Relaxed point defects in BaPdPt2 (R-3m)

Each is one defect in a periodic cell, named by the atoms that it adds and removes. Nearby atoms may have rearranged, and its site needn't be the most stable one. Unless it was free, the lattice is the bulk crystal's, which may come from another functional.

One Pd vacancy (Ba12Pd11Pt24), relaxed in r2SCAN:
47
Lattice="11.0906 0 0 -5.5453 9.6047 0 22.1811 -12.8063 9.1277" pbc="T T T"
Ba 11.091 0 0.002
Ba 5.545 0.154 0.001
Pd 2.754 1.59 0.041
Pd 8.336 1.59 0.041
Ba 2.906 4.725 0.001
Ba 8.184 4.725 0.001
Pd 0 6.403 0.039
Pd 5.545 6.424 0.041
Pt 6.926 -2.405 2.231
Pt 9.702 -2.405 2.232
Pt 12.479 -2.405 2.232
Pt 15.256 -2.405 2.231
Pt 8.314 0 2.232
Pt 13.867 0 2.232
Pt 4.17 2.408 2.243
Pt 6.921 2.408 2.243
Pt 9.702 2.405 2.232
Pt 12.479 2.405 2.232
Pt 5.545 4.79 2.243
Pt 11.091 4.809 2.231
Ba 13.865 -4.801 3.848
Ba 19.407 -4.801 3.848
Ba 11.091 0 3.839
Ba 16.636 -0.002 3.848
Pd 16.636 -6.389 4.56
Pd 22.181 -6.403 4.566
Pd 13.875 -1.608 4.56
Pd 19.397 -1.608 4.56
Ba 11.091 -3.198 5.271
Ba 16.636 -3.202 5.293
Ba 8.321 1.599 5.271
Ba 13.86 1.599 5.271
Pt 16.636 -8.035 6.906
Pt 22.181 -8.001 6.891
Pt 15.244 -5.611 6.904
Pt 18.027 -5.611 6.904
Pt 20.797 -5.604 6.891
Pt 23.565 -5.604 6.891
Pt 13.853 -3.202 6.904
Pt 19.418 -3.202 6.904
Pt 12.45 -0.785 6.906
Pt 15.245 -0.792 6.904
Pt 18.027 -0.792 6.904
Pt 20.821 -0.785 6.906
Pd 22.181 -9.554 9.089
Pd 19.452 -4.828 9.089
Pd 24.91 -4.828 9.089
